Relaxed crystal structures

V4Si2C (Pbam), relaxed in r2SCAN:
{"group": "Pbam", "cell": {"a": 6.483, "b": 8.965, "c": 2.941}, "sites": [["V", "4g", 0.1806, 0.0798, 0], ["V", "4h", 0.1404, 0.7999, 0.5], ["Si", "4g", 0.0643, 0.3659, 0], ["C", "2b", 0, 0, 0.5]]}
